Relaxed surfaces of TiPtSi (Pnma)

Miller indices refer to the conventional cell with roughly a = 6.4 Å, b = 3.8 Å, c = 7.4 Å. A slab's termination, or an adsorbate's site, needn't be the most stable one. Unless it was free, the lattice is the bulk crystal's, which may come from another functional.

A (210) slab (20 Pt, 20 Si and 20 Ti atoms), relaxed in r2SCAN+rVV10:
60
Lattice="7.3329 0 0 0 9.8663 0 0 0 25.7016" pbc="T T F"
Si 0.88 0.28 7.316
Si 2.786 5.213 7.316
Ti 2.334 2.673 7.667
Ti 1.332 7.606 7.667
Pt 0.531 4.808 7.965
Pt 3.135 9.741 7.965
Pt 6.932 2.121 8.168
Pt 4.068 7.054 8.168
Si 4.61 1.712 8.403
Si 6.389 6.645 8.403
Ti 4.982 4.309 8.46
Ti 6.017 9.242 8.46
Si 0.887 3.245 9.821
Si 2.779 8.178 9.821
Ti 1.299 0.614 9.982
Ti 2.367 5.547 9.982
Pt 3.203 2.74 10.272
Pt 0.463 7.673 10.272
Pt 4.176 0.127 10.575
Pt 6.824 5.061 10.575
Ti 6.023 2.266 10.872
Ti 4.976 7.199 10.872
Si 4.554 4.592 11.059
Si 6.446 9.525 11.059
Si 2.769 1.194 12.216
Si 0.897 6.127 12.216
Ti 1.286 3.516 12.375
Ti 2.381 8.45 12.375
Pt 0.483 0.745 12.735
Pt 3.184 5.678 12.735
Pt 4.149 3.022 12.967
Pt 6.85 7.956 12.967
Ti 4.952 0.251 13.327
Ti 6.047 5.184 13.327
Si 6.436 2.574 13.485
Si 4.564 7.507 13.485
Si 2.779 4.109 14.642
Si 0.887 9.042 14.642
Ti 2.357 1.502 14.83
Ti 1.31 6.435 14.83
Pt 0.509 3.64 15.127
Pt 3.157 8.573 15.127
Pt 6.87 1.028 15.429
Pt 4.13 5.961 15.429
Ti 4.965 3.154 15.72
Ti 6.034 8.087 15.72
Si 4.553 0.523 15.88
Si 6.446 5.456 15.88
Ti 2.35 4.392 17.242
Ti 1.316 9.325 17.242
Si 0.944 2.055 17.299
Si 2.723 6.989 17.299
Pt 3.265 1.647 17.534
Pt 0.401 6.58 17.534
Pt 6.802 3.893 17.737
Pt 4.198 8.826 17.737
Ti 6.001 1.095 18.035
Ti 4.999 6.028 18.035
Si 4.547 3.488 18.386
Si 6.453 8.421 18.386

A (112) slab (20 Pt, 20 Si and 20 Ti atoms), relaxed in r2SCAN+rVV10:
60
Lattice="7.3771 0 0 -3.4982 9.7957 0 0 0 25.7201" pbc="T T F"
Si -0.761 4.633 7.316
Si 2.266 2.105 7.432
Pt 0.702 6.567 7.586
Ti 4.227 3.9 7.852
Ti 2.696 8.773 8.011
Pt -2.082 9.775 8.005
Pt 4.361 1.098 8.067
Ti -0.506 2.113 8.25
Si 0.066 8.659 8.326
Si 2.949 6.119 8.379
Ti -1.961 6.758 8.391
Pt 1.488 4.068 8.48
Pt -1.071 4.476 9.79
Si 0.105 0.053 9.938
Si 4.811 2.541 9.901
Ti 2.271 1.765 10.16
Ti 0.837 6.626 10.208
Pt 3.533 7.494 10.363
Pt -1.219 8.683 10.454
Ti 1.456 9.624 10.575
Ti 3.51 4.691 10.68
Si 1.046 3.958 10.914
Pt -0.446 2.038 11.094
Si -1.697 6.391 11.058
Pt 4.334 2.287 12.218
Si 2.85 0.359 12.266
Si 2.075 7.707 12.287
Ti -3.172 9.417 12.594
Ti -1.11 4.418 12.677
Pt 1.619 5.384 12.763
Pt 4.199 6.565 12.957
Ti -0.449 7.531 13.043
Ti 1.613 2.532 13.126
Si 3.744 4.242 13.433
Si 6.466 1.794 13.454
Pt 1.485 9.662 13.502
Pt 2.385 0.115 14.626
Si 0.138 5.558 14.662
Si -2.605 7.991 14.806
Ti 2.308 7.258 15.041
Ti 4.362 2.325 15.145
Pt -0.34 3.265 15.266
Pt 2.285 4.454 15.357
Ti 4.982 5.323 15.513
Ti 7.046 0.389 15.56
Si 1.834 2.1 15.782
Si 1.008 9.408 15.819
Pt -0.488 7.473 15.93
Pt 4.331 7.881 17.24
Ti 0.403 5.191 17.329
Si 2.87 5.83 17.341
Si 5.753 3.29 17.394
Ti 2.446 0.04 17.47
Pt 4.956 1.055 17.653
Pt 0.523 2.174 17.715
Ti 3.122 3.176 17.709
Ti 1.591 8.049 17.868
Pt 5.116 5.382 18.134
Si 7.051 0.048 18.288
Si -0.798 7.316 18.404

A (100) slab (8 Pt, 8 Si and 8 Ti atoms), relaxed in r2SCAN+rVV10:
24
Lattice="3.7825 0 0 0 7.3329 0 0 0 27.0247" pbc="T T F"
Ti 0.946 5.085 7.669
Pt 0.946 0.478 8.379
Si 2.837 6.432 8.601
Si 0.946 2.774 8.681
Pt 2.837 4.107 9.403
Ti 2.837 1.347 10.173
Ti 0.946 6.048 10.522
Pt 0.946 3.198 11.296
Si 2.837 4.569 11.874
Si 0.946 0.912 11.984
Pt 2.837 6.85 12.565
Ti 2.837 2.387 13.341
Ti 0.946 4.945 13.684
Pt 0.946 0.483 14.46
Si 2.837 6.421 15.04
Si 0.946 2.764 15.151
Pt 2.837 4.135 15.728
Ti 2.837 1.284 16.502
Ti 0.946 5.986 16.852
Pt 0.946 3.225 17.622
Si 2.837 4.559 18.344
Si 0.946 0.901 18.424
Pt 2.837 6.855 18.645
Ti 2.837 2.248 19.356

A (101) slab (12 Pt, 12 Si and 12 Ti atoms), relaxed in r2SCAN+rVV10:
36
Lattice="3.7825 0 0 0 9.6894 0 0 0 27.797" pbc="T T F"
Si 0.946 7.327 7.278
Ti 2.837 9.242 7.56
Ti 0.946 4.615 7.875
Si 0.946 1.183 8.222
Pt 2.837 2.589 8.192
Pt 2.837 6.641 8.662
Pt 0.946 8.634 9.5
Si 2.837 4.483 9.705
Pt 0.946 3.044 10.202
Ti 2.837 0.875 10.493
Ti 0.946 5.939 10.79
Si 2.837 7.951 10.838
Si 0.946 1.739 12.154
Ti 2.837 3.762 12.232
Ti 0.946 8.84 12.452
Pt 2.837 6.681 12.859
Si 0.946 5.236 13.336
Pt 2.837 1.089 13.494
Pt 0.946 3.051 14.303
Si 2.837 8.594 14.461
Pt 0.946 7.148 14.938
Ti 2.837 4.989 15.345
Ti 0.946 0.378 15.565
Si 2.837 2.401 15.643
Si 0.946 5.878 16.959
Ti 2.837 7.89 17.007
Ti 0.946 3.265 17.304
Pt 2.837 1.096 17.595
Si 0.946 9.346 18.092
Pt 2.837 5.195 18.297
Pt 0.946 7.189 19.135
Pt 0.946 1.551 19.605
Si 2.837 2.957 19.575
Ti 2.837 9.214 19.922
Ti 0.946 4.587 20.237
Si 2.837 6.503 20.519
